Relaxed point defects in Ga3AlP4 (P-43m)

Each is one defect in a periodic cell, named by the atoms that it adds and removes. Nearby atoms may have rearranged, and its site needn't be the most stable one. Unless it was free, the lattice is the bulk crystal's, which may come from another functional.

Co in place of one Ga atom (Al6CoGa17P24, charge -2, atomic moments summing to 1.8 μB), relaxed in r2SCAN:
48
Lattice="-5.46 -5.46 5.46 -5.46 5.46 5.46 -5.46 0 -10.9199" pbc="T T T"
P -6.82 -1.336 -9.55
Ga -8.165 0.033 -8.127
P -9.551 -1.369 -6.809
P -6.806 1.429 -6.832
Ga -8.183 -2.771 -5.461
Al -5.511 0.03 -5.475
Ga -8.193 2.685 -5.46
Al -10.949 -0.04 -5.415
P -9.563 -4.042 -4.094
P -6.83 -1.368 -4.093
P -9.568 1.351 -4.073
P -12.193 -1.435 -4.014
Co -10.911 -2.837 -2.736
Ga -5.481 -2.736 -2.726
Ga -8.232 -0.048 -2.684
Ga -2.728 0.016 -2.729
Ga -10.916 2.73 -2.73
P -6.848 -4.099 -1.36
P -15.007 -1.37 -1.368
P -9.645 -1.434 -1.442
P -4.101 -1.358 -1.364
P -12.267 1.355 -1.386
P -6.823 1.373 -1.371
P -9.557 4.125 -1.364
Ga -8.232 -2.666 -0.047
Al -16.328 0.024 0.015
Al -10.887 -0.036 -0.043
Al -5.463 0.017 0.011
Ga -8.194 2.744 -0.009
P -9.546 -4.094 1.346
P -12.28 -1.373 1.348
P -6.825 -1.363 1.371
P -9.564 1.375 1.36
P -4.071 1.363 1.36
P -6.816 4.104 1.365
Ga -10.917 -2.73 2.712
Ga -5.457 -2.729 2.749
Ga -13.668 0.025 2.667
Ga -8.19 0.017 2.729
Ga -5.439 2.723 2.728
P -6.828 -4.093 4.114
P -9.55 -1.363 4.092
P -6.813 1.37 4.102
Ga -8.143 -2.667 5.507
Al -10.914 0.018 5.45
Ga -8.181 2.744 5.469
P -9.552 1.375 6.831
Ga -8.145 -0.046 8.145

Co in place of one Ga atom (Al6CoGa17P24, charge -4), loosely relaxed in r2SCAN:
48
Lattice="-5.46 -5.46 5.46 -5.46 5.46 5.46 -5.46 0 -10.9199" pbc="T T T"
Ga -8.142 0.033 -8.09
P -6.688 1.475 -6.96
P -9.564 -1.391 -6.8
P -9.541 4.08 -6.824
Al -5.548 0.032 -5.517
Ga -8.135 2.612 -5.539
Al -10.854 -5.43 -5.42
Ga -8.261 -2.846 -5.402
Al -10.968 -0.08 -5.39
P -6.859 -1.379 -4.116
P -9.56 1.333 -4.098
P -4.11 1.355 -4.121
P -9.704 -3.989 -3.982
P -12.154 -1.514 -3.986
Co -10.927 -2.749 -2.744
Ga -5.506 -2.733 -2.75
Ga -8.276 -0.091 -2.67
Ga -2.744 0.014 -2.737
Ga -10.929 2.69 -2.741
P -9.709 -1.515 -1.499
P -6.866 -4.1 -1.382
P -4.121 -1.358 -1.368
P -12.294 1.334 -1.382
P -6.832 1.371 -1.378
P -9.573 4.105 -1.382
Ga -8.272 -2.66 -0.077
Al -10.889 -0.08 -0.087
Al -5.471 0.027 0.016
Ga -8.211 2.743 -0.023
P -12.296 -1.393 1.321
P -9.584 1.363 1.339
P -6.84 -1.352 1.369
P -1.37 -1.356 1.366
P -4.074 1.358 1.366
P -6.826 4.103 1.353
Ga -13.715 0.032 2.615
Ga -10.931 -2.719 2.699
Ga -5.472 -2.72 2.744
Ga -8.2 0.038 2.724
Ga -5.439 2.727 2.73
P -6.832 -4.106 4.103
P -9.565 -1.349 4.076
P -6.816 1.365 4.107
Al -10.933 0.028 5.43
Ga -8.13 -2.665 5.515
Ga -8.194 2.744 5.467
P -9.569 1.369 6.824
Ga -8.119 -0.09 8.112

Co in place of one Ga atom (Al6CoGa17P24, charge -3, atomic moments summing to 1 μB), loosely relaxed in r2SCAN:
48
Lattice="-5.46 -5.46 5.46 -5.46 5.46 5.46 -5.46 0 -10.9199" pbc="T T T"
P -6.822 -1.351 -9.547
Ga -8.15 0.033 -8.109
P -6.732 1.474 -6.938
P -9.557 -1.379 -6.81
P -9.543 4.087 -6.818
Al -5.527 0.048 -5.51
Ga -8.145 2.652 -5.509
Al -10.869 -5.436 -5.432
Ga -8.233 -2.806 -5.424
Al -10.945 -0.074 -5.385
P -6.843 -1.359 -4.116
P -9.552 1.349 -4.09
P -9.662 -4.005 -4.036
P -12.136 -1.514 -3.966
Ga -13.575 -0.084 -2.786
Co -10.853 -2.777 -2.682
Ga -5.485 -2.714 -2.743
Ga -8.234 -0.051 -2.683
Ga -2.739 0.021 -2.733
Ga -10.918 2.707 -2.734
P -9.652 -1.434 -1.45
P -6.846 -4.086 -1.375
P -4.104 -1.357 -1.361
P -12.284 1.35 -1.378
P -6.823 1.384 -1.368
P -9.564 4.119 -1.376
Ga -8.243 -2.667 -0.056
Al -10.888 -0.038 -0.052
Al -5.462 0.027 0.013
Ga -8.2 2.754 -0.013
P -9.564 -4.085 1.347
P -12.289 -1.364 1.343
P -6.827 -1.358 1.366
P -9.565 1.378 1.358
P -4.08 1.361 1.371
P -6.822 4.105 1.366
Ga -13.698 0.046 2.646
Ga -10.92 -2.705 2.721
Ga -5.459 -2.733 2.744
Ga -8.188 0.028 2.731
Ga -5.438 2.725 2.741
P -6.832 -4.1 4.105
P -9.542 -1.351 4.102
P -6.807 1.355 4.117
Al -10.924 0.024 5.446
Ga -8.124 -2.672 5.528
Ga -8.18 2.739 5.472
P -9.546 1.359 6.829

Co in place of one Ga atom (Al6CoGa17P24, charge -1, atomic moments summing to 2.5 μB), loosely relaxed in r2SCAN:
48
Lattice="-5.46 -5.46 5.46 -5.46 5.46 5.46 -5.46 0 -10.9199" pbc="T T T"
Ga -8.162 0.017 -8.166
P -6.772 1.412 -6.872
P -9.55 -1.361 -6.823
Al -5.479 0.018 -5.478
Ga -8.167 2.705 -5.478
Al -10.897 -5.441 -5.439
Ga -8.209 -2.754 -5.442
Al -10.927 -0.02 -5.438
P -6.827 -1.363 -4.101
P -9.549 1.363 -4.096
P -9.605 -4.045 -4.045
P -12.23 -1.41 -4.048
Co -10.919 -2.726 -2.728
Ga -5.466 -2.731 -2.736
Ga -13.624 -0.025 -2.746
Ga -8.211 -0.024 -2.715
Ga -2.729 0.004 -2.73
Ga -10.917 2.726 -2.73
Ga -5.46 2.73 -2.735
P -6.831 -4.093 -1.365
P -15.01 -1.362 -1.357
P -9.607 -1.408 -1.41
P -4.097 -1.364 -1.364
P -12.286 1.363 -1.364
P -6.826 1.362 -1.366
P -9.553 4.098 -1.361
Ga -8.214 -2.706 -0.024
Al -10.909 -0.019 -0.021
Al -5.456 0.009 0.006
Ga -8.189 2.728 -0.001
P -9.552 -4.095 1.36
P -12.287 -1.362 1.363
P -6.823 -1.366 1.36
P -9.554 1.36 1.362
P -4.083 1.367 1.365
P -6.82 4.095 1.366
Ga -5.455 -2.731 2.734
Ga -13.672 0.019 2.704
Ga -8.187 -0.003 2.73
Ga -5.45 2.729 2.736
P -6.822 -4.097 4.099
P -9.553 -1.365 4.099
P -6.82 1.359 4.099
Ga -8.16 -2.706 5.481
Al -10.92 0.008 5.456
Ga -8.187 2.728 5.461
P -9.549 1.361 6.826
P -6.822 4.097 6.822

Co in place of one Ga atom (Al6CoGa17P24, charge +1, atomic moments summing to 0.9 μB), loosely relaxed in r2SCAN:
48
Lattice="-5.46 -5.46 5.46 -5.46 5.46 5.46 -5.46 0 -10.9199" pbc="T T T"
P -6.806 1.52 -6.887
P -9.538 -1.349 -6.839
Ga -8.16 -2.703 -5.493
Al -5.439 0.063 -5.502
Al -10.938 -5.402 -5.427
Al -10.894 -0.037 -5.431
Ga -8.217 2.761 -5.435
P -6.806 -1.336 -4.14
P -9.566 1.372 -4.096
P -9.575 -3.949 -4.037
P -12.195 -1.476 -3.968
Ga -8.201 -0.021 -2.778
Co -10.92 -2.784 -2.736
Ga -13.642 -0.018 -2.694
Ga -2.728 -0.006 -2.734
Ga -5.467 2.723 -2.719
Ga -10.92 2.752 -2.733
P -9.659 -1.474 -1.491
P -4.09 -1.37 -1.371
P -6.856 1.344 -1.379
P -12.276 1.373 -1.374
P -9.553 4.121 -1.375
P -15.036 -1.336 -1.329
Ga -8.197 -2.759 -0.027
Al -10.949 -0.034 -0.034
Al -5.469 -0.002 -0.016
Ga -8.193 2.728 -0.009
P -6.843 -1.365 1.336
P -9.55 1.331 1.33
P -9.553 -4.083 1.367
P -12.298 -1.35 1.377
P -1.367 -1.343 1.367
P -4.122 1.373 1.364
P -6.825 4.089 1.365
Ga -5.453 -2.729 2.71
Ga -13.649 0.04 2.743
Ga -8.191 -0.013 2.728
Ga -2.724 0.042 2.706
Ga -10.901 2.736 2.692
Ga -5.472 2.735 2.757
P -6.821 -4.081 4.087
P -9.543 -1.369 4.116
P -6.824 1.331 4.121
P -12.258 1.378 4.085
Ga -8.183 -2.761 5.476
Al -10.913 0.001 5.468
Ga -8.187 2.726 5.458
P -9.528 1.349 6.832

Ge in place of one P atom (Al6Ga18GeP23, charge +3), loosely relaxed in r2SCAN:
48
Lattice="-5.46 -5.46 5.46 -5.46 5.46 5.46 -5.46 0 -10.9199" pbc="T T T"
P -6.767 -1.24 -9.472
P -6.975 1.389 -6.675
Ga -7.937 -2.456 -5.716
Al -10.933 0.011 -5.428
Al -5.496 0.087 -5.413
Ga -8.285 2.755 -5.368
P -12.262 -1.392 -4.081
P -6.816 -1.346 -4.052
P -9.596 1.369 -4.053
Ge -10.035 -4.746 -3.563
Ga -2.708 -0.005 -2.76
Ga -8.227 0.012 -2.716
Ga -10.921 2.72 -2.724
Ga -11.076 -2.753 -2.562
P -6.777 -4.049 -1.351
P -9.556 -1.389 -1.37
P -4.076 -1.327 -1.388
P -12.279 1.345 -1.36
P -6.822 1.376 -1.403
P -9.627 4.234 -1.437
Ga -8.188 -2.708 0.007
Al -10.865 0.016 -0.004
Al -5.467 0.005 -0.023
Ga -8.095 2.762 -0.008
P -12.179 -1.441 1.315
P -6.809 -1.353 1.346
P -9.529 1.416 1.33
P -4.09 1.365 1.308
P -6.772 4.136 1.35
P -9.503 -4.094 1.36
Ga -10.843 -2.769 2.743
Ga -5.453 -2.725 2.689
Ga -8.164 0.023 2.702
Ga -10.865 2.74 2.716
Ga -5.447 2.688 2.665
Ga -13.275 -0.199 2.845
Ga -2.779 0.095 2.765
P -6.819 -4.053 4.073
P -9.523 -1.343 4.075
P -4.143 -1.343 4.08
P -6.791 1.381 4.086
Al -5.565 5.261 5.153
Ga -8.183 2.745 5.386
Ga -8.185 -2.702 5.46
Al -10.837 0.027 5.462
P -9.497 1.412 6.833
Ga -8.164 0.002 8.151
P -9.502 -1.429 9.464

Ge in place of one P atom (Al12Ga36GeP47, charge -1), relaxed in r2SCAN:
96
Lattice="5.46 10.9199 5.46 5.46 5.46 -10.9199 -5.46 10.9199 -5.46" pbc="T T T"
Ga 0.003 13.667 -13.645
P 1.38 15.008 -12.268
Ga 2.746 8.196 -10.916
Al 0.007 10.925 -10.919
Ga 2.731 13.645 -10.915
Al 0 16.382 -10.933
Ga 2.731 19.116 -10.931
P 1.366 12.292 -9.56
P -1.361 15.024 -9.557
P 4.097 15.021 -9.555
P 1.364 17.75 -9.562
P 4.093 20.483 -9.556
P 4.08 9.576 -9.537
Ga 2.742 5.47 -8.184
Ga 0.002 8.195 -8.189
Ga 5.461 8.198 -8.181
Ga -2.724 10.93 -8.177
Ga 2.72 10.932 -8.192
Ga 0.006 13.65 -8.202
Ga 5.461 13.651 -8.19
Ga 2.732 16.388 -8.192
Ga 5.462 19.117 -8.192
Ga 2.731 21.847 -8.188
P 4.082 6.845 -6.804
P 1.364 9.564 -6.823
P 6.815 9.583 -6.805
P -1.344 12.304 -6.838
P 4.095 12.29 -6.82
P 1.368 15.02 -6.833
P 6.824 15.02 -6.825
P 4.103 17.75 -6.824
P 1.366 20.481 -6.824
P 6.828 20.479 -6.825
P 4.099 23.209 -6.822
Ga 2.731 2.735 -5.457
Al 0.001 5.465 -5.453
Ga -2.725 8.207 -5.457
Ga 2.718 8.191 -5.454
Al -0.013 10.921 -5.461
Ga 8.179 13.64 -5.453
Ga -2.723 13.658 -5.46
Ga 2.728 13.653 -5.458
Al 0.013 16.387 -5.462
Al 5.467 16.384 -5.455
Ga 2.739 19.118 -5.459
Al 5.457 10.927 -5.447
P 1.361 6.832 -4.095
P -1.349 9.55 -4.08
P 4.087 9.56 -4.091
Ge -4.107 12.284 -4.108
P 1.356 12.291 -4.097
P 6.811 12.288 -4.085
P -1.345 15.043 -4.105
P 4.096 15.021 -4.094
P 9.532 15.001 -4.102
P 1.375 17.749 -4.11
P 6.829 17.752 -4.095
P 4.098 20.486 -4.096
Ga 0.005 2.735 -2.714
Ga -2.728 5.468 -2.728
Ga 2.73 5.472 -2.741
Ga 0.004 8.185 -2.73
Ga 5.462 8.193 -2.732
Ga -2.727 10.927 -2.726
Ga 2.727 10.929 -2.728
Ga -0.012 13.657 -2.728
Ga 5.461 13.658 -2.721
Ga -2.728 16.374 -2.728
Ga 2.732 16.388 -2.729
Ga 0.006 19.1 -2.74
P 1.383 4.118 -1.381
P -1.357 6.825 -1.358
P 4.1 6.831 -1.365
P 1.365 9.561 -1.364
P 4.096 12.291 -1.358
P 1.365 15.024 -1.367
P 6.824 15.026 -1.362
P -1.363 17.746 -1.363
P 4.098 17.749 -1.362
P 1.359 20.46 -1.39
P -1.347 12.283 -1.348
Al 0 5.444 0.001
Ga 2.729 8.191 0.001
Al 0.004 10.929 0.004
Al 5.463 10.924 0.006
Ga 2.728 13.658 0.003
Al 0.005 16.386 0.004
P 1.362 6.823 1.362
P 4.094 9.559 1.364
P 1.361 12.292 1.361
P 6.824 12.291 1.368
P 4.096 15.018 1.369
P 1.365 17.757 1.365
Ga 2.724 10.933 2.724
P 4.083 12.278 4.082
Al 5.438 10.891 5.436

Ge in place of one P atom (Al12Ga36GeP47, charge +1, atomic moments summing to 1.2 μB), loosely relaxed in r2SCAN:
96
Lattice="5.46 10.9199 5.46 5.46 5.46 -10.9199 -5.46 10.9199 -5.46" pbc="T T T"
Ga 0.013 13.653 -13.646
P 1.378 14.996 -12.265
Ga 2.738 13.64 -10.91
Al 0.016 16.376 -10.919
Ga 2.735 19.101 -10.918
P 4.074 9.573 -9.554
P 1.36 12.278 -9.557
P -1.365 15.012 -9.557
P 1.367 17.742 -9.551
P 4.092 20.476 -9.556
P 4.096 15.009 -9.549
Ga -0.002 8.191 -8.188
Ga 5.388 8.23 -8.161
Ga 2.714 10.936 -8.179
Ga 8.187 10.923 -8.19
Ga 5.462 13.65 -8.188
Ga 0.013 13.662 -8.201
Ga 2.736 16.38 -8.188
Ga 0.003 19.106 -8.188
Ga 5.457 19.113 -8.19
Ga 2.734 21.84 -8.187
P 4.08 6.811 -6.806
P 1.364 9.553 -6.824
P 6.831 9.551 -6.823
P -1.346 12.272 -6.841
P 4.102 12.281 -6.824
P 1.37 15.01 -6.823
P 6.828 15.015 -6.821
P 4.097 17.744 -6.823
P 1.364 20.473 -6.827
P 6.822 20.478 -6.828
P 4.097 23.208 -6.826
Al 5.456 10.92 -5.453
Ga 2.733 13.646 -5.456
Ga 8.184 13.642 -5.463
Ga -2.692 13.694 -5.534
Al 0.009 16.38 -5.463
Al 5.457 16.377 -5.458
Ga 2.734 19.112 -5.466
Ga 8.178 19.115 -5.457
Al 5.455 21.837 -5.464
Ga -2.724 8.191 -5.446
Ga 2.72 8.199 -5.449
Al 0.004 10.916 -5.445
P 1.366 6.814 -4.098
P -1.339 9.532 -4.082
P 4.097 9.55 -4.092
Ge -4.07 12.27 -4.071
P 1.37 12.282 -4.093
P 6.825 12.282 -4.09
P -1.362 15.011 -4.086
P 4.094 15.013 -4.095
P 9.551 15.014 -4.085
P 1.371 17.743 -4.096
P 6.82 17.746 -4.097
P 4.094 20.472 -4.096
Ga -2.729 5.46 -2.73
Ga 2.746 5.474 -2.744
Ga 0.015 8.177 -2.721
Ga -2.677 10.901 -2.685
Ga 2.735 10.921 -2.724
Ga 0.004 13.64 -2.723
Ga 5.454 13.65 -2.727
Ga 2.732 16.38 -2.726
Ga 8.178 16.383 -2.73
Ga -0.002 19.103 -2.734
Ga 2.729 21.844 -2.741
P 1.366 4.111 -1.384
P -1.359 6.815 -1.36
P 4.098 6.821 -1.357
P 1.374 9.55 -1.362
P 4.098 12.284 -1.361
P 1.364 15.016 -1.368
P 6.823 15.012 -1.367
P -1.36 17.744 -1.361
P 4.095 17.747 -1.365
P 1.377 20.473 -1.368
P -1.327 12.277 -1.327
Al 0.004 5.461 0.004
Ga 2.734 8.189 0.004
Al 0.021 10.909 0.021
Al 5.463 10.917 -0.002
Ga 8.191 13.65 -0.004
Ga 2.731 13.654 -0.001
Al 0.002 16.375 0.003
Al 5.456 16.378 -0.004
P 1.368 6.824 1.368
P 4.1 9.555 1.369
P 1.366 12.293 1.366
P 6.823 12.287 1.36
P 4.094 15.018 1.363
P 1.365 17.745 1.365
Ga 2.714 10.917 2.715
Ga 5.463 13.655 2.72
P 4.067 12.301 4.067
Al 5.381 10.894 5.381

Ge in place of one P atom (Al12Ga36GeP47, atomic moments summing to 0.6 μB), loosely relaxed in r2SCAN:
96
Lattice="5.46 10.9199 5.46 5.46 5.46 -10.9199 -5.46 10.9199 -5.46" pbc="T T T"
Ga 0.002 13.655 -13.648
Ga 2.746 16.369 -13.63
P 1.376 14.997 -12.27
Ga 2.736 8.187 -10.921
Al 0.005 10.921 -10.917
Ga 2.729 13.646 -10.908
Al 0.012 16.379 -10.928
Ga 2.739 19.106 -10.922
P 4.082 9.576 -9.552
P -1.364 15.018 -9.555
P 4.095 15.017 -9.555
P 1.365 17.747 -9.559
P 4.095 20.479 -9.554
P 1.359 12.286 -9.545
Ga 2.736 5.464 -8.196
Ga -0.002 8.19 -8.19
Ga 5.466 8.263 -8.176
Ga -2.738 10.927 -8.179
Ga 2.719 10.936 -8.18
Ga -0.007 13.655 -8.183
Ga 5.461 13.653 -8.189
Ga 2.734 16.384 -8.191
Ga 0.005 19.111 -8.189
Ga 5.462 19.111 -8.192
Ga 2.731 21.841 -8.188
P 4.112 6.83 -6.837
P 1.363 9.559 -6.824
P 6.831 9.582 -6.801
P -1.378 12.292 -6.807
P 4.096 12.287 -6.821
P 1.367 15.014 -6.827
P 6.823 15.015 -6.827
P 4.1 17.747 -6.823
P 1.367 20.478 -6.823
P 6.827 20.476 -6.824
P 4.098 23.203 -6.822
Ga 2.73 2.731 -5.46
Al 0.003 5.46 -5.457
Ga -2.73 8.196 -5.457
Ga 2.733 8.196 -5.464
Ga 8.173 13.632 -5.457
Ga 2.73 13.652 -5.455
Al 0.019 16.395 -5.465
Al 5.464 16.38 -5.458
Ga 2.739 19.118 -5.459
Al -0.011 10.921 -5.448
Al 5.455 10.93 -5.444
Ga -2.722 13.729 -5.437
P 1.374 6.823 -4.101
P -1.351 9.538 -4.083
P 4.093 9.552 -4.094
Ge -4.101 12.233 -4.117
P 1.36 12.288 -4.095
P 6.812 12.283 -4.085
P -1.335 15.049 -4.088
P 4.097 15.018 -4.094
P 9.526 14.987 -4.101
P 1.378 17.747 -4.108
P 6.825 17.749 -4.096
P 4.096 20.485 -4.091
Ga 0.001 2.729 -2.72
Ga -2.73 5.464 -2.73
Ga 2.738 5.474 -2.738
Ga 0.011 8.186 -2.733
Ga 2.727 10.924 -2.728
Ga -0.003 13.651 -2.72
Ga 5.458 13.653 -2.723
Ga 2.731 16.382 -2.73
Ga 0.003 19.097 -2.743
P 1.37 4.12 -1.378
P -1.364 6.828 -1.363
P 4.101 6.828 -1.365
P 1.365 9.556 -1.367
P 4.096 12.285 -1.36
P 1.368 15.02 -1.364
P 6.828 15.021 -1.366
P -1.362 17.745 -1.362
P 4.098 17.744 -1.361
P 1.359 20.448 -1.393
P -1.343 12.277 -1.346
Al 0 5.469 -0.001
Ga 2.733 8.193 -0.001
Al 0.008 10.923 0.007
Al 5.462 10.92 0.005
Ga 2.729 13.652 0.003
Al 0.002 16.38 0.003
P 1.367 6.828 1.364
P 4.093 9.555 1.363
P 1.363 12.286 1.362
P 6.824 12.29 1.365
P 4.097 15.017 1.367
P 1.364 17.748 1.365
Ga 2.737 5.472 2.735
Ga 2.722 10.925 2.723
P 4.08 12.277 4.078
Al 5.419 10.868 5.42

V in place of one Al atom (Al5Ga18P24V, charge +2), relaxed in r2SCAN:
48
Lattice="-5.46 -5.46 5.46 -5.46 5.46 5.46 -5.46 0 -10.9199" pbc="T T T"
P -6.83 1.38 -6.813
Ga -8.159 -2.704 -5.5
Al -5.464 0.001 -5.444
Ga -8.176 2.72 -5.406
P -9.588 -4.109 -4.125
P -6.827 -1.376 -4.089
P -9.55 1.353 -4.092
Ga -2.755 -0.036 -2.751
Ga -10.959 -2.703 -2.708
Ga -8.182 -0.014 -2.723
Ga -10.857 2.724 -2.715
Ga -5.462 2.716 -2.725
P -6.831 -4.09 -1.376
P -9.545 -1.378 -1.369
P -4.112 -1.359 -1.366
P -12.272 1.381 -1.377
P -6.829 1.36 -1.367
P -9.552 4.108 -1.352
Ga -8.191 -2.745 -0.002
Al -10.906 0.001 -0.009
Al -5.476 0 0.007
Ga -8.191 2.712 -0.002
P -1.325 -1.324 1.326
P -6.83 4.107 1.349
P -9.551 -4.09 1.373
P -12.269 -1.358 1.364
P -6.836 -1.38 1.368
P -9.551 1.36 1.365
P -4.111 1.382 1.376
Ga -5.42 -2.703 2.704
Ga -13.627 -0.035 2.746
Ga -8.2 -0.015 2.72
Ga -2.747 0.056 2.748
Ga -10.92 2.716 2.72
Ga -5.524 2.725 2.711
P -6.793 -4.112 4.125
P -9.556 -1.375 4.088
P -4.085 -1.357 4.086
P -6.831 1.353 4.089
Al -10.919 0.001 5.442
Ga -8.205 2.719 5.402
V -5.464 -5.441 5.464
Ga -8.222 -2.704 5.496
Al -5.461 0.009 5.459
P -6.838 -1.355 6.833
P -9.552 1.377 6.813
Ga -8.171 0.057 8.167
P -9.603 -1.317 9.597

V in place of one Al atom (Al5Ga18P24V, atomic moments summing to 1.8 μB), relaxed in r2SCAN:
48
Lattice="-5.46 -5.46 5.46 -5.46 5.46 5.46 -5.46 0 -10.9199" pbc="T T T"
P -6.825 1.369 -6.83
Ga -8.183 -2.719 -5.467
Al -5.461 0.006 -5.464
Ga -8.186 2.726 -5.457
P -9.546 -4.08 -4.085
P -6.82 -1.36 -4.097
P -9.552 1.364 -4.093
Ga -10.923 -2.718 -2.726
Ga -5.459 -2.729 -2.732
Ga -8.187 -0.001 -2.731
Ga -2.737 -0.003 -2.737
Ga -10.915 2.726 -2.727
Ga -5.462 2.731 -2.732
P -6.825 -4.089 -1.365
P -9.553 -1.358 -1.361
P -4.099 -1.363 -1.365
P -12.287 1.368 -1.365
P -6.824 1.367 -1.367
P -9.555 4.097 -1.362
Ga -8.191 -2.73 -0.002
Al -10.922 0.005 0.001
Al -5.459 0.007 -0.001
Ga -8.19 2.73 -0.002
P -9.557 -4.09 1.362
P -12.282 -1.362 1.365
P -6.827 -1.36 1.358
P -9.556 1.367 1.364
P -4.094 1.369 1.365
P -6.828 4.097 1.361
Ga -5.456 -2.718 2.723
Ga -13.646 -0.003 2.735
Ga -8.193 -0.001 2.726
Ga -2.736 0.002 2.734
Ga -5.467 2.727 2.724
P -6.834 -4.08 4.082
P -9.561 -1.358 4.093
P -4.098 -1.358 4.098
P -6.83 1.365 4.091
P -4.09 4.089 4.09
V -5.463 -5.45 5.461
Ga -8.198 -2.72 5.46
Al -10.924 0.005 5.461
Al -5.463 0.008 5.461
Ga -8.195 2.724 5.456
P -6.827 -1.36 6.823
P -9.559 1.367 6.827
P -6.834 4.086 6.831
Ga -8.186 0.004 8.184

V in place of one Al atom (Al5Ga18P24V, charge -2, atomic moments summing to 2.7 μB), relaxed in r2SCAN:
48
Lattice="-5.46 -5.46 5.46 -5.46 5.46 5.46 -5.46 0 -10.9199" pbc="T T T"
P -6.835 1.352 -6.844
Al -5.465 0.013 -5.484
Ga -8.196 2.752 -5.499
Ga -8.201 -2.759 -5.434
P -9.519 -4.125 -4.07
P -6.819 -1.342 -4.103
P -9.562 1.39 -4.102
Ga -2.745 0.026 -2.758
Ga -10.889 -2.765 -2.748
Ga -5.465 -2.707 -2.722
Ga -13.63 -0.051 -2.738
Ga -8.196 0.023 -2.746
Ga -10.96 2.741 -2.724
P -4.089 -1.354 -1.371
P -15 -1.337 -1.377
P -9.559 -1.341 -1.369
P -12.293 1.34 -1.355
P -6.819 1.378 -1.375
P -9.552 4.094 -1.368
P -6.804 -4.072 -1.33
Ga -8.189 -2.692 -0.002
Al -10.928 0.001 0.01
Al -5.455 0.01 -0.011
V -0.023 0.008 0.009
Ga -8.192 2.734 -0.002
P -9.575 -4.07 1.327
P -12.292 -1.359 1.371
P -1.396 -1.365 1.396
P -6.823 -1.333 1.36
P -9.564 1.377 1.371
P -4.09 1.35 1.358
P -6.829 4.093 1.365
Ga -5.484 -2.755 2.734
Ga -10.916 -2.71 2.719
Ga -8.184 0.025 2.74
Ga -2.752 -0.046 2.738
Ga -5.421 2.75 2.734
Ga -13.634 0.026 2.751
P -6.853 -4.114 4.047
P -4.119 -1.392 4.117
P -9.558 -1.345 4.099
P -6.82 1.389 4.102
Ga -8.175 -2.759 5.427
Al -10.916 0.009 5.482
Al -5.46 -0.007 5.46
Ga -8.194 2.745 5.495
P -6.799 -1.395 6.8
P -9.547 1.345 6.844

V in place of one Al atom (Al5Ga18P24V, charge -4, atomic moments summing to 2.8 μB), relaxed in r2SCAN:
48
Lattice="-5.46 -5.46 5.46 -5.46 5.46 5.46 -5.46 0 -10.9199" pbc="T T T"
P -6.811 1.33 -6.859
P -9.557 4.09 -6.82
Al -5.456 0.014 -5.487
Ga -8.189 2.726 -5.516
Ga -8.208 -2.736 -5.427
P -9.541 -4.096 -4.085
P -6.807 -1.329 -4.096
P -9.561 1.379 -4.101
Ga -10.884 -2.743 -2.749
Ga -5.465 -2.716 -2.718
Ga -13.657 -0.069 -2.708
Ga -8.196 0.032 -2.74
Ga -2.72 0.037 -2.729
Ga -10.971 2.737 -2.734
P -4.082 -1.369 -1.363
P -9.559 -1.326 -1.352
P -6.812 1.378 -1.365
P -9.553 4.089 -1.372
P -6.814 -4.067 -1.327
P -12.305 1.34 -1.344
Ga -8.192 -2.693 0.001
Al -10.944 0.003 0.011
Al -5.442 0.003 -0.011
Ga -8.193 2.723 -0.001
P -9.572 -4.068 1.332
P -4.075 1.34 1.339
P -12.299 -1.371 1.363
P -6.822 -1.326 1.354
P -9.576 1.381 1.368
P -6.828 4.087 1.368
Ga -10.921 -2.719 2.719
Ga -5.495 -2.743 2.746
Ga -2.723 -0.069 2.703
Ga -13.658 0.04 2.723
Ga -8.187 0.034 2.737
Ga -5.41 2.736 2.728
P -6.84 -4.096 4.081
P -4.112 -1.373 4.108
P -9.578 -1.327 4.092
P -6.819 1.377 4.098
Ga -8.174 -2.732 5.42
V -5.461 -5.445 5.459
Al -10.927 0.015 5.488
Al -5.461 -0.017 5.459
Ga -8.189 2.726 5.511
P -6.808 -1.374 6.81
P -6.825 4.092 6.816
P -9.567 1.331 6.857

V in place of one Al atom (Al5Ga18P24V, charge -3, atomic moments summing to 3.1 μB), relaxed in r2SCAN:
48
Lattice="-5.46 -5.46 5.46 -5.46 5.46 5.46 -5.46 0 -10.9199" pbc="T T T"
P -6.81 1.332 -6.857
Al -5.448 0.014 -5.482
Ga -8.193 2.716 -5.512
Ga -8.209 -2.739 -5.425
P -9.546 -4.089 -4.084
P -6.807 -1.327 -4.096
P -9.563 1.374 -4.099
Ga -10.886 -2.743 -2.746
Ga -5.461 -2.701 -2.718
Ga -13.664 -0.062 -2.706
Ga -8.193 0.025 -2.736
Ga -2.718 0.037 -2.725
Ga -10.972 2.727 -2.733
P -4.077 -1.365 -1.361
P -9.562 -1.321 -1.352
P -6.811 1.381 -1.371
P -9.554 4.091 -1.377
P -6.819 -4.067 -1.337
P -12.31 1.343 -1.342
Ga -8.191 -2.682 -0.001
Al -10.942 0.007 0.016
Al -5.444 0.006 -0.016
Ga -8.191 2.737 -0.003
P -9.563 -4.068 1.337
P -4.073 1.34 1.339
P -12.305 -1.365 1.36
P -6.82 -1.322 1.353
P -9.572 1.382 1.368
P -6.828 4.09 1.373
Ga -10.921 -2.702 2.715
Ga -5.496 -2.744 2.747
Ga -2.716 -0.063 2.701
Ga -13.661 0.039 2.72
Ga -8.19 0.027 2.733
Ga -5.412 2.723 2.728
P -6.838 -4.089 4.085
P -4.108 -1.379 4.104
P -9.577 -1.325 4.094
P -6.82 1.372 4.099
P -4.095 4.07 4.095
Ga -8.175 -2.737 5.422
V -5.457 -5.451 5.455
Al -10.934 0.015 5.483
Al -5.461 -0.019 5.46
Ga -8.187 2.718 5.51
P -6.812 -1.381 6.813
P -6.823 4.077 6.816
P -9.571 1.335 6.858
